Relaxed point defects in CdGa4P4S (R3m)

Each is one defect in a periodic cell, named by the atoms that it adds and removes. Nearby atoms may have rearranged, and its site needn't be the most stable one. Unless it was free, the lattice is the bulk crystal's, which may come from another functional.

As in place of one Cd atom (AsCd6Ga28P28S7, charge +3), relaxed in r2SCAN:
70
Lattice="-7.77 -6.729 0 1.9425 -10.0935 0 0 -2.243 16.1515" pbc="T T T"
Cd -3.941 -13.388 0.045
Cd -5.718 -10.093 0.045
Cd -1.989 -10.184 0.051
Cd -3.824 -6.767 0.064
Cd 0.004 -6.669 0.054
Cd -2.007 -3.396 0.065
P -5.831 -16.8 2.525
P -3.869 -13.432 2.519
P -5.837 -10.097 2.519
P -1.965 -10.062 2.522
P -3.876 -6.7 2.531
P -0.026 -6.699 2.525
P -1.948 -3.356 2.535
Ga -5.824 -14.484 3.245
Ga -3.882 -11.201 3.3
Ga -0.051 -11.22 3.261
Ga -5.766 -7.875 3.259
Ga -1.94 -7.837 3.306
Ga -3.881 -4.474 3.31
Ga -0.004 -4.466 3.306
P -5.834 -14.601 5.624
P 0.014 -11.189 5.646
P -5.851 -7.834 5.64
P -3.89 -11.211 5.651
P -1.956 -7.84 5.658
P -3.888 -4.475 5.663
P -0.014 -4.488 5.661
Ga -3.877 -15.695 6.396
Ga -5.828 -12.332 6.389
Ga -1.935 -12.328 6.394
Ga -3.885 -8.976 6.399
Ga -0.007 -8.954 6.403
Ga -1.95 -5.609 6.423
Ga 0.003 -2.247 6.399
P -3.889 -15.708 8.771
P -5.831 -12.358 8.762
P -1.939 -12.331 8.772
P -3.886 -8.979 8.778
P -0.005 -8.961 8.785
P -1.959 -5.622 8.796
P -0.003 -2.248 8.773
Ga -5.826 -16.825 9.497
Ga -3.874 -13.467 9.51
Ga -5.819 -10.111 9.489
Ga -1.925 -10.102 9.533
Ga -3.899 -6.75 9.538
Ga 0.003 -6.717 9.541
Ga -1.943 -3.378 9.501
P -5.834 -16.803 11.895
P -3.884 -13.465 11.894
P -5.806 -10.126 11.888
P -1.923 -10.102 11.943
P -3.908 -6.757 11.949
P -0.012 -6.721 11.948
P -1.97 -3.393 11.896
Ga -5.817 -14.562 12.647
Ga 0.041 -11.255 12.557
Ga -3.852 -11.243 12.645
Ga -5.868 -7.894 12.551
Ga 0.005 -4.457 12.567
Ga -1.967 -14.608 12.651
Ga -1.942 -7.863 12.664
S -1.966 -14.633 14.957
S -5.86 -14.546 14.952
S 0.157 -11.327 15.045
S -3.827 -11.198 14.953
S -6.005 -7.961 15.042
S -1.943 -7.85 14.974
S 0.007 -4.312 15.038
As -0.001 -2.256 15.984

As in place of one Cd atom (AsCd6Ga28P28S7, charge -1), relaxed in r2SCAN:
70
Lattice="-7.77 -6.729 0 1.9425 -10.0935 0 0 -2.243 16.1515" pbc="T T T"
Cd -4.082 -6.819 0.047
Cd -5.876 -9.699 0.08
As -7.217 -7.057 0.171
P 0.004 -6.76 2.446
P -3.876 -13.465 2.487
P -1.926 -10.108 2.459
P -3.874 -6.753 2.544
P -1.941 -3.396 2.489
P -5.754 -16.883 2.561
P -5.812 -10.116 2.552
Ga -5.816 -14.596 3.232
Ga 0.011 -11.242 3.234
Ga 0.017 -4.528 3.244
Ga -3.858 -11.234 3.262
Ga -1.916 -7.877 3.254
Ga -3.875 -4.509 3.265
Ga -5.782 -7.895 3.361
P -5.832 -14.586 5.617
P -3.881 -11.217 5.639
P 0 -11.223 5.618
P -1.941 -7.861 5.634
P -3.896 -4.486 5.638
P -0.009 -4.496 5.626
P -5.816 -7.864 5.706
Ga -3.885 -15.703 6.408
Ga -5.826 -12.345 6.395
Ga -1.938 -12.34 6.401
Ga -3.869 -8.985 6.43
Ga 0.007 -8.982 6.394
Ga -1.945 -5.617 6.394
Ga 0 -2.257 6.408
P -3.902 -15.684 8.774
P -5.853 -12.323 8.774
P -1.968 -12.325 8.764
P -3.904 -8.964 8.788
P -0.019 -8.966 8.76
P -1.965 -5.598 8.762
P -0.029 -2.228 8.782
Ga -5.841 -16.801 9.548
Ga -3.904 -13.449 9.544
Ga -1.957 -10.084 9.534
Ga -3.894 -6.719 9.544
Ga -0.022 -6.729 9.54
Ga -1.968 -3.355 9.536
Ga -5.85 -10.084 9.557
P -5.885 -16.777 11.907
P -3.928 -13.432 11.908
P -0.061 -13.414 11.885
P -5.882 -10.068 11.936
P -2.002 -10.055 11.881
P -3.927 -6.703 11.908
P -0.053 -6.707 11.906
Ga -0.078 -4.458 12.639
Ga -1.975 -14.557 12.662
Ga -5.867 -14.539 12.699
Ga -3.912 -11.193 12.656
Ga -0.076 -11.165 12.66
Ga -5.883 -7.809 12.654
Ga -1.988 -7.834 12.684
S -3.801 -11.251 14.932
S 0.182 -11.258 14.877
S -5.782 -7.657 14.923
S -0.211 -4.584 14.902
S -1.995 -14.546 14.955
S -5.92 -14.358 14.982
S -2.028 -7.962 14.97
Cd -4.03 -15.521 16.141
Cd -1.749 -12.269 16.088
Cd 0.02 -9.046 16.053
Cd -2.099 -5.737 16.143

As in place of one Cd atom (AsCd6Ga28P28S7, charge -3), loosely relaxed in r2SCAN:
70
Lattice="-7.77 -6.729 0 1.9425 -10.0935 0 0 -2.243 16.1515" pbc="T T T"
Cd -6.084 -9.458 0.092
Cd -4.43 -6.704 0.099
As -7.248 -6.782 0.701
P -1.91 -10.114 2.448
P 0.041 -6.763 2.43
P -1.918 -3.386 2.429
P -3.873 -13.496 2.451
P -5.794 -10.116 2.526
P -3.83 -6.772 2.557
P -5.754 -16.881 2.89
Ga -3.843 -11.262 3.216
Ga -1.876 -7.879 3.243
Ga -3.85 -4.513 3.222
Ga 0.031 -4.523 3.216
Ga -5.795 -14.584 3.302
Ga 0.001 -11.266 3.285
Ga -5.724 -7.921 3.412
P -3.872 -11.233 5.615
P -1.919 -7.875 5.624
P -3.877 -4.484 5.612
P 0.008 -4.5 5.608
P -5.82 -14.567 5.676
P -0.016 -11.261 5.665
P -5.774 -7.884 5.762
Ga -3.859 -15.702 6.411
Ga -1.951 -12.357 6.429
Ga -5.813 -12.34 6.417
Ga -3.826 -9.012 6.445
Ga 0.009 -9.003 6.385
Ga -1.923 -5.623 6.366
Ga 0.013 -2.27 6.415
P -0.027 -8.994 8.731
P -1.924 -5.587 8.723
P -3.889 -15.683 8.774
P -5.848 -12.328 8.774
P -1.986 -12.336 8.782
P -3.871 -8.971 8.785
P -0.011 -2.239 8.78
Ga -5.846 -16.8 9.527
Ga -5.821 -10.095 9.548
Ga -0.012 -6.765 9.515
Ga -3.849 -6.703 9.5
Ga -1.965 -3.352 9.534
Ga -3.91 -13.455 9.582
Ga -1.951 -10.098 9.572
P -3.852 -6.694 11.83
P -5.869 -16.791 11.854
P -3.923 -13.46 11.941
P -0.04 -13.443 11.863
P -5.858 -10.098 11.871
P -1.976 -10.087 11.916
P -0.037 -6.79 11.856
Ga -5.815 -7.806 12.475
Ga -0.05 -4.551 12.551
Ga -5.859 -14.582 12.736
Ga -1.951 -14.576 12.685
Ga -3.915 -11.205 12.692
Ga -0.024 -11.202 12.689
Ga -1.976 -7.86 12.723
S -5.955 -7.75 14.647
S -0.198 -4.336 14.732
S 0.16 -11.26 14.909
S -2.058 -14.587 14.971
S -5.926 -14.313 15.011
S -3.883 -11.175 14.967
S -2.129 -7.926 15.007
Cd -1.82 -12.277 16.048
Cd -0.026 -9.018 16.016
Cd -1.92 -5.598 16.025
Cd -4.12 -15.789 16.066

As in place of one Cd atom (AsCd6Ga28P28S7, charge -2, atomic moments summing to 0.5 μB), loosely relaxed in r2SCAN:
70
Lattice="-7.77 -6.729 0 1.9425 -10.0935 0 0 -2.243 16.1515" pbc="T T T"
Cd -4.239 -6.745 0.024
Cd -6.002 -9.571 0.075
As -7.309 -6.901 0.611
P -3.882 -13.489 2.449
P 0.018 -6.764 2.444
P -1.937 -3.396 2.449
P -5.807 -10.117 2.537
P -1.92 -10.122 2.454
P -3.871 -6.768 2.529
P -5.777 -16.887 2.852
Ga -3.858 -11.256 3.23
Ga -1.907 -7.884 3.237
Ga -3.871 -4.518 3.231
Ga 0.018 -4.523 3.229
Ga -5.811 -14.576 3.294
Ga -0.021 -11.278 3.294
Ga -5.746 -7.922 3.411
P -3.874 -11.229 5.625
P -1.927 -7.867 5.621
P -3.888 -4.493 5.618
P 0.004 -4.492 5.614
P -5.825 -14.569 5.665
P -0.023 -11.251 5.664
P -5.781 -7.883 5.752
Ga -3.872 -15.706 6.411
Ga -1.956 -12.36 6.426
Ga -5.817 -12.335 6.412
Ga -3.833 -9.005 6.443
Ga 0.008 -8.994 6.391
Ga -1.929 -5.617 6.37
Ga 0.007 -2.261 6.413
P -0.019 -8.98 8.747
P -1.94 -5.594 8.729
P -3.886 -15.684 8.773
P -5.845 -12.327 8.775
P -1.972 -12.337 8.778
P -3.875 -8.972 8.789
P -0.016 -2.235 8.78
Ga -5.836 -16.802 9.531
Ga -5.828 -10.091 9.546
Ga -3.861 -6.712 9.514
Ga -0.014 -6.747 9.521
Ga -1.961 -3.359 9.531
Ga -3.902 -13.454 9.564
Ga -1.944 -10.097 9.557
P -5.86 -16.785 11.875
P -3.916 -13.444 11.923
P -0.04 -13.437 11.866
P -5.854 -10.08 11.889
P -1.974 -10.084 11.901
P -0.032 -6.751 11.873
P -3.871 -6.702 11.859
Ga -5.826 -7.805 12.566
Ga -0.047 -4.507 12.582
Ga -5.852 -14.562 12.714
Ga -1.952 -14.569 12.663
Ga -3.908 -11.199 12.676
Ga -0.027 -11.195 12.676
Ga -1.967 -7.854 12.69
S -5.91 -7.735 14.778
S -0.184 -4.39 14.796
S 0.21 -11.279 14.9
S -2.001 -14.572 14.954
S -5.922 -14.329 14.994
S -3.841 -11.22 14.959
S -2.059 -7.944 14.979
Cd 0.015 -9.048 16.032
Cd -4.048 -15.668 16.063
Cd -1.766 -12.276 16.063
Cd -1.944 -5.654 16.056

As in place of one Cd atom (AsCd6Ga28P28S7, atomic moments summing to 0.5 μB), relaxed in r2SCAN:
70
Lattice="-7.77 -6.729 0 1.9425 -10.0935 0 0 -2.243 16.1515" pbc="T T T"
Cd -3.955 -13.454 0.017
Cd -2.043 -10.179 0.011
Cd -3.776 -6.757 0.017
As -5.846 -16.203 0.128
P -5.8 -16.826 2.521
P -3.885 -13.466 2.514
P -5.832 -10.11 2.475
P -1.947 -10.101 2.502
P -3.873 -6.736 2.507
P 0.002 -6.748 2.506
P -1.934 -3.377 2.477
Ga 0.001 -11.242 3.247
Ga -5.816 -14.582 3.3
Ga -3.883 -11.227 3.265
Ga -5.79 -7.889 3.261
Ga -1.93 -7.863 3.275
Ga -3.869 -4.493 3.257
Ga 0.01 -4.502 3.259
P -3.898 -11.215 5.636
P -0.002 -11.215 5.624
P -5.834 -7.855 5.631
P -1.944 -7.862 5.643
P -3.886 -4.488 5.632
P -0.007 -4.49 5.632
P -5.834 -14.579 5.661
Ga -3.879 -15.708 6.399
Ga -5.83 -12.339 6.407
Ga -1.943 -12.34 6.393
Ga -3.886 -8.978 6.401
Ga 0.004 -8.983 6.412
Ga -1.94 -5.62 6.395
Ga 0 -2.252 6.397
P -3.897 -15.709 8.774
P -5.843 -12.343 8.775
P -1.953 -12.344 8.766
P -3.9 -8.976 8.769
P -0.011 -8.984 8.784
P -1.954 -5.624 8.764
P -0.015 -2.254 8.771
Ga -5.829 -16.84 9.548
Ga -3.891 -13.467 9.535
Ga -5.833 -10.107 9.536
Ga -1.957 -10.103 9.534
Ga -3.89 -6.74 9.542
Ga -0.006 -6.74 9.547
Ga -1.951 -3.388 9.528
P -5.846 -16.84 11.93
P -3.905 -13.471 11.907
P -5.851 -10.121 11.903
P -1.971 -10.099 11.902
P -3.907 -6.753 11.917
P -0.017 -6.735 11.922
P -1.967 -3.395 11.894
Ga -0.031 -11.251 12.617
Ga -5.839 -7.896 12.648
Ga -5.84 -14.593 12.665
Ga -1.963 -14.601 12.653
Ga -3.896 -11.232 12.658
Ga -1.946 -7.865 12.671
Ga -0.018 -4.499 12.697
S -1.985 -14.627 14.947
S -0.184 -11.227 14.9
S -5.854 -14.524 14.963
S -3.924 -11.217 14.956
S -5.733 -7.872 14.965
S -1.905 -7.791 14.968
S -0.038 -4.219 14.965
Cd -5.962 -12.224 16.115
Cd 0.024 -9.006 16.15
Cd -1.882 -5.507 16.116

As in place of one Cd atom (AsCd6Ga28P28S7, charge +2, atomic moments summing to 0.6 μB), loosely relaxed in r2SCAN:
70
Lattice="-7.77 -6.729 0 1.9425 -10.0935 0 0 -2.243 16.1515" pbc="T T T"
Cd -3.931 -13.413 0.039
Cd -1.968 -10.158 0.04
Cd -5.751 -10.076 0.041
Cd 0.005 -6.693 0.044
Cd -3.848 -6.746 0.052
Cd -1.979 -3.37 0.051
P -3.883 -13.458 2.519
P -5.839 -10.107 2.519
P -1.964 -10.085 2.517
P -3.884 -6.726 2.526
P -0.013 -6.725 2.52
P -1.953 -3.371 2.527
P -5.83 -16.83 2.606
Ga -5.825 -14.535 3.283
Ga -3.887 -11.222 3.293
Ga -0.053 -11.242 3.283
Ga -5.777 -7.889 3.288
Ga -1.936 -7.852 3.294
Ga -3.884 -4.493 3.296
Ga -0.004 -4.492 3.297
P -5.831 -14.585 5.647
P 0.007 -11.206 5.646
P -3.891 -11.214 5.65
P -5.837 -7.845 5.651
P -1.95 -7.849 5.652
P -3.887 -4.477 5.655
P -0.012 -4.491 5.655
Ga -3.874 -15.7 6.399
Ga -5.827 -12.339 6.396
Ga -1.938 -12.331 6.399
Ga -3.878 -8.977 6.401
Ga 0 -8.969 6.401
Ga -1.946 -5.615 6.41
Ga 0.006 -2.254 6.396
P -3.883 -15.697 8.77
P -5.827 -12.341 8.768
P -1.941 -12.33 8.772
P -3.878 -8.972 8.777
P 0.001 -8.961 8.777
P -1.948 -5.611 8.784
P 0.002 -2.239 8.767
Ga -5.819 -16.819 9.5
Ga -3.875 -13.459 9.517
Ga -5.814 -10.1 9.491
Ga -1.923 -10.097 9.528
Ga -3.885 -6.736 9.528
Ga 0.009 -6.72 9.53
Ga -1.935 -3.369 9.499
P -5.828 -16.792 11.891
P -3.882 -13.452 11.902
P -5.801 -10.097 11.884
P -1.931 -10.083 11.926
P -3.887 -6.729 11.928
P -0.004 -6.714 11.931
P -1.959 -3.371 11.889
Ga -3.856 -11.225 12.648
Ga 0.033 -11.229 12.558
Ga -5.843 -7.861 12.554
Ga 0.016 -4.451 12.55
Ga -5.813 -14.556 12.653
Ga -1.951 -14.584 12.652
Ga -1.934 -7.847 12.662
S -1.961 -14.617 14.961
S -5.854 -14.542 14.962
S 0.117 -11.293 14.97
S -3.839 -11.193 14.958
S -5.967 -7.93 14.973
S -1.941 -7.839 14.975
S 0.009 -4.32 14.977
As -0.001 -2.237 15.939

As in place of one Cd atom (AsCd15Ga64P64S16, charge +1), relaxed in r2SCAN:
160
Lattice="-15.54 0 0 -7.77 -13.458 0 -7.77 4.486 16.1515" pbc="T T T"
Cd -21.365 -10.063 0.034
Cd -17.481 -10.092 0.028
Cd -13.609 -10.092 0.027
Cd -9.727 -10.062 0.028
Cd -19.419 -6.718 0.015
Cd -15.545 -6.733 0.029
Cd -11.672 -6.715 0.017
Cd -7.772 -6.737 0.016
Cd -9.692 -3.382 0.022
Cd -5.843 -3.378 0.02
Cd -7.78 0 0.022
Cd -3.957 -0.037 0.046
Cd -13.556 -3.358 0.059
Cd -1.99 -3.357 0.056
Cd -11.599 -0.043 0.058
P -21.368 -10.101 2.524
P -17.485 -10.1 2.523
P -13.604 -10.101 2.523
P -9.715 -10.107 2.519
P -19.433 -6.736 2.516
P -15.546 -6.742 2.524
P -11.659 -6.742 2.518
P -7.775 -6.735 2.514
P -17.487 -3.382 2.542
P -13.599 -3.386 2.544
P -9.717 -3.374 2.521
P -5.832 -3.372 2.517
P -15.529 -0.042 2.474
P -11.653 -0.009 2.543
P -7.774 -0.009 2.522
P -3.889 -0.007 2.532
Ga -23.308 -11.237 3.263
Ga -19.425 -11.218 3.294
Ga -15.545 -11.225 3.29
Ga -11.662 -11.219 3.291
Ga -21.375 -7.853 3.288
Ga -17.492 -7.857 3.289
Ga -13.602 -7.859 3.291
Ga -9.713 -7.858 3.284
Ga -19.438 -4.499 3.295
Ga -15.544 -4.507 3.301
Ga -11.649 -4.506 3.298
Ga -7.773 -4.493 3.285
Ga -17.487 -1.137 3.282
Ga -13.588 -1.146 3.295
Ga -9.709 -1.136 3.299
Ga -5.834 -1.133 3.292
P -23.306 -11.235 5.641
P -19.423 -11.223 5.662
P -15.538 -11.223 5.66
P -11.652 -11.222 5.659
P -21.365 -7.86 5.659
P -17.482 -7.859 5.659
P -13.595 -7.859 5.66
P -9.712 -7.857 5.656
P -19.424 -4.495 5.664
P -15.538 -4.497 5.667
P -11.652 -4.496 5.665
P -7.77 -4.491 5.658
P -17.475 -1.129 5.655
P -13.598 -1.131 5.663
P -9.71 -1.131 5.666
P -5.828 -1.129 5.663
Ga -23.309 -8.987 6.406
Ga -19.422 -8.981 6.423
Ga -15.537 -8.98 6.417
Ga -11.651 -8.981 6.421
Ga -21.368 -5.616 6.42
Ga -17.481 -5.619 6.423
Ga -13.593 -5.618 6.424
Ga -9.707 -5.615 6.424
Ga -19.421 -2.251 6.417
Ga -15.537 -2.253 6.424
Ga -11.651 -2.253 6.424
Ga -7.767 -2.251 6.429
Ga -17.477 1.112 6.417
Ga -13.594 1.111 6.42
Ga -9.709 1.114 6.421
Ga -5.824 1.114 6.42
P -23.311 -8.977 8.781
P -19.43 -8.971 8.794
P -15.54 -8.974 8.789
P -11.651 -8.972 8.793
P -21.376 -5.604 8.791
P -17.486 -5.608 8.793
P -13.597 -5.609 8.793
P -9.713 -5.608 8.796
P -19.426 -2.246 8.789
P -15.54 -2.244 8.794
P -11.657 -2.245 8.794
P -7.773 -2.234 8.803
P -17.481 1.118 8.789
P -13.6 1.119 8.791
P -9.715 1.118 8.791
P -5.827 1.118 8.792
Ga -25.249 -10.099 9.547
Ga -21.371 -10.097 9.548
Ga -17.485 -10.096 9.536
Ga -13.594 -10.095 9.537
Ga -23.313 -6.735 9.549
Ga -19.434 -6.725 9.543
Ga -15.541 -6.73 9.539
Ga -17.482 -3.365 9.549
Ga -19.422 -0.004 9.547
Ga -11.658 -0.002 9.549
Ga -11.656 -6.729 9.55
Ga -21.37 -3.36 9.553
Ga -13.599 -3.366 9.551
Ga -9.715 -3.363 9.554
Ga -15.54 -0.002 9.553
Ga -7.772 0.011 9.56
P -25.25 -10.092 11.922
P -21.379 -10.089 11.922
P -17.505 -10.09 11.916
P -13.584 -10.093 11.919
P -23.319 -6.725 11.924
P -19.452 -6.711 11.917
P -15.55 -6.719 11.917
P -11.653 -6.719 11.929
P -21.376 -3.352 11.929
P -17.489 -3.358 11.923
P -13.603 -3.36 11.925
P -9.712 -3.355 11.93
P -19.423 0.001 11.922
P -15.542 0.002 11.926
P -11.664 0.002 11.924
P -7.774 0.021 11.949
Ga -17.508 -7.838 12.603
Ga -13.603 -7.845 12.616
Ga -7.775 2.282 12.631
Ga -25.255 -7.854 12.671
Ga -21.382 -7.852 12.671
Ga -23.314 -4.483 12.675
Ga -19.431 -4.47 12.672
Ga -15.545 -4.474 12.666
Ga -11.659 -4.472 12.671
Ga -21.366 -1.108 12.674
Ga -17.48 -1.119 12.674
Ga -13.604 -1.12 12.674
Ga -9.721 -1.11 12.674
Ga -19.411 2.237 12.668
Ga -15.542 2.239 12.675
Ga -11.675 2.239 12.665
S -17.563 -7.847 14.926
S -29.11 -7.875 14.958
S -25.261 -7.846 14.971
S -21.379 -7.845 14.97
S -27.197 -4.485 14.971
S -23.315 -4.483 14.975
S -19.435 -4.479 14.973
S -15.543 -4.502 14.966
S -25.241 -1.086 14.975
S -21.388 -1.088 14.976
S -17.484 -1.13 14.971
S -13.599 -1.126 14.97
S -19.414 2.235 14.969
S -15.538 2.247 14.971
S -11.664 2.239 14.964
S -23.31 2.357 15.017
As -15.559 -8.902 15.958

As in place of one Cd atom (AsCd6Ga28P28S7, charge +2, atomic moments summing to 0.6 μB), loosely relaxed in HSE06:
70
Lattice="-7.77 -6.729 0 1.9425 -10.0935 0 0 -2.243 16.1515" pbc="T T T"
Cd -3.941 -13.415 0.034
Cd -1.962 -10.159 0.032
Cd -5.751 -10.07 0.032
Cd -3.854 -6.743 0.046
Cd 0.007 -6.7 0.039
Cd -1.978 -3.369 0.045
P -3.886 -13.457 2.516
P -5.836 -10.102 2.514
P -1.957 -10.09 2.515
P -3.888 -6.722 2.525
P -0.016 -6.726 2.52
P -1.95 -3.372 2.523
P -5.83 -16.827 2.65
Ga -5.828 -14.531 3.289
Ga -3.886 -11.221 3.286
Ga -0.049 -11.245 3.291
Ga -5.778 -7.888 3.295
Ga -1.941 -7.856 3.286
Ga -3.887 -4.489 3.292
Ga 0 -4.489 3.288
P -3.891 -11.213 5.649
P -1.947 -7.844 5.646
P -5.832 -14.581 5.653
P -0.003 -11.208 5.655
P -5.832 -7.849 5.66
P -3.886 -4.482 5.652
P -0.007 -4.488 5.65
Ga -3.876 -15.7 6.396
Ga -5.825 -12.337 6.397
Ga -1.944 -12.337 6.398
Ga -3.873 -8.976 6.398
Ga -0.002 -8.967 6.397
Ga -1.941 -5.611 6.406
Ga 0.002 -2.25 6.393
P -3.879 -15.7 8.769
P -5.826 -12.342 8.77
P -1.948 -12.327 8.772
P -3.876 -8.972 8.772
P -0.002 -8.959 8.774
P -1.947 -5.61 8.782
P 0.004 -2.24 8.767
Ga -5.82 -16.816 9.494
Ga -3.876 -13.461 9.52
Ga -5.811 -10.1 9.492
Ga -1.925 -10.094 9.531
Ga -3.882 -6.739 9.53
Ga 0.008 -6.721 9.534
Ga -1.94 -3.365 9.493
P -5.823 -16.789 11.886
P -3.876 -13.453 11.906
P -5.801 -10.108 11.885
P -1.924 -10.083 11.932
P -3.891 -6.735 11.932
P -0.003 -6.711 11.937
P -1.964 -3.372 11.884
Ga -3.85 -11.225 12.65
Ga 0.04 -11.23 12.557
Ga -5.848 -7.872 12.552
Ga 0.009 -4.448 12.559
Ga -5.812 -14.554 12.651
Ga -1.95 -14.589 12.656
Ga -1.933 -7.847 12.667
S -1.965 -14.623 14.965
S -5.859 -14.538 14.959
S 0.132 -11.303 14.964
S -3.833 -11.189 14.96
S -5.979 -7.935 14.968
S -1.94 -7.842 14.98
S 0.007 -4.308 14.978
As -0.001 -2.236 15.952

As in place of one Cd atom (AsCd6Ga28P28S7, charge +1), loosely relaxed in HSE06:
70
Lattice="-7.77 -6.729 0 1.9425 -10.0935 0 0 -2.243 16.1515" pbc="T T T"
Cd -3.93 -13.443 0.022
Cd -5.814 -10.084 0.038
Cd -2.035 -10.128 0.025
Cd -3.81 -6.739 0.041
Cd -0.024 -6.718 0.009
Cd -2.004 -3.325 0.046
P -5.793 -16.874 2.433
P -3.878 -13.478 2.511
P -5.819 -10.12 2.522
P -1.944 -10.109 2.511
P 0.004 -6.75 2.502
P -3.868 -6.743 2.524
P -1.938 -3.385 2.525
Ga -5.814 -14.608 3.242
Ga -3.87 -11.243 3.286
Ga 0.008 -11.237 3.255
Ga -5.79 -7.888 3.271
Ga -1.924 -7.873 3.283
Ga -3.873 -4.506 3.286
Ga 0.014 -4.513 3.277
P -5.831 -14.595 5.62
P -3.886 -11.222 5.65
P 0.007 -11.209 5.629
P -1.944 -7.855 5.649
P -5.836 -7.849 5.639
P -0.007 -4.497 5.645
P -3.888 -4.484 5.651
Ga -3.882 -15.705 6.397
Ga -5.825 -12.352 6.388
Ga -1.93 -12.336 6.398
Ga -3.886 -8.978 6.393
Ga 0.006 -8.975 6.403
Ga -1.942 -5.616 6.406
Ga 0.003 -2.253 6.392
P -3.898 -15.696 8.772
P -5.84 -12.338 8.765
P -1.953 -12.327 8.774
P -3.903 -8.966 8.765
P -0.008 -8.955 8.781
P -1.955 -5.603 8.782
P -0.009 -2.235 8.769
Ga -5.833 -16.817 9.533
Ga -3.89 -13.454 9.528
Ga -5.835 -10.097 9.516
Ga -1.952 -10.082 9.521
Ga -3.895 -6.729 9.531
Ga -1.946 -3.361 9.522
Ga -0.004 -6.714 9.55
P -5.853 -16.801 11.92
P -3.903 -13.439 11.911
P -0.035 -13.44 11.907
P -5.841 -10.08 11.907
P -1.974 -10.059 11.9
P -3.909 -6.712 11.919
P -0.02 -6.692 11.947
Ga -0.035 -11.195 12.609
Ga -5.848 -7.845 12.624
Ga -0.017 -4.433 12.641
Ga -5.836 -14.558 12.666
Ga -1.967 -14.568 12.659
Ga -3.89 -11.205 12.655
Ga -1.957 -7.828 12.666
S -0.122 -11.208 14.922
S -5.857 -14.557 14.971
S -1.987 -14.59 14.962
S -3.922 -11.185 14.959
S -5.828 -7.896 14.984
S -1.937 -7.787 14.971
S -0.013 -4.345 15.035
As 1.913 -12.256 15.984

As in place of one Cd atom (AsCd6Ga28P28S7, atomic moments summing to 0.5 μB), relaxed in HSE06:
70
Lattice="-7.77 -6.729 0 1.9425 -10.0935 0 0 -2.243 16.1515" pbc="T T T"
Cd -3.945 -13.453 0.004
Cd -2.033 -10.172 -0.001
Cd -3.79 -6.761 0.009
As -5.848 -16.202 0.138
P -5.797 -16.831 2.523
P -3.887 -13.467 2.506
P -5.836 -10.11 2.468
P -1.95 -10.102 2.497
P -3.872 -6.736 2.505
P 0.002 -6.742 2.495
P -1.939 -3.374 2.468
Ga -0.004 -11.242 3.249
Ga -5.819 -14.582 3.292
Ga -3.888 -11.227 3.259
Ga -5.787 -7.892 3.266
Ga -1.927 -7.863 3.271
Ga -3.871 -4.491 3.257
Ga 0.004 -4.498 3.258
P -3.899 -11.218 5.634
P -0.004 -11.215 5.628
P -5.832 -7.855 5.638
P -1.945 -7.861 5.644
P -3.889 -4.488 5.635
P -0.009 -4.489 5.635
P -5.834 -14.578 5.658
Ga -3.881 -15.708 6.403
Ga -5.832 -12.339 6.409
Ga -1.945 -12.34 6.394
Ga -3.885 -8.982 6.403
Ga 0.003 -8.982 6.412
Ga -1.942 -5.619 6.399
Ga -0.001 -2.25 6.398
P -3.896 -15.71 8.778
P -5.84 -12.344 8.779
P -1.953 -12.343 8.767
P -3.901 -8.979 8.772
P -0.008 -8.981 8.785
P -1.955 -5.622 8.771
P -0.014 -2.251 8.773
Ga -5.829 -16.838 9.549
Ga -3.888 -13.468 9.536
Ga -5.835 -10.107 9.537
Ga -1.954 -10.101 9.532
Ga -3.891 -6.743 9.544
Ga -0.005 -6.739 9.549
Ga -1.95 -3.383 9.53
P -5.846 -16.841 11.931
P -3.904 -13.47 11.911
P -5.852 -10.123 11.907
P -1.969 -10.095 11.902
P -3.903 -6.748 11.921
P -0.016 -6.734 11.925
P -1.961 -3.396 11.898
Ga -0.031 -11.25 12.618
Ga -5.838 -7.894 12.645
Ga -5.84 -14.594 12.666
Ga -1.959 -14.597 12.655
Ga -3.894 -11.23 12.658
Ga -1.944 -7.863 12.674
Ga -0.015 -4.501 12.708
S -0.166 -11.228 14.903
S -1.979 -14.626 14.951
S -5.852 -14.531 14.964
S -3.923 -11.221 14.956
S -5.752 -7.88 14.97
S -1.915 -7.798 14.971
S -0.031 -4.228 14.969
Cd -5.957 -12.232 16.106
Cd 0.015 -8.997 16.136
Cd -1.876 -5.511 16.106
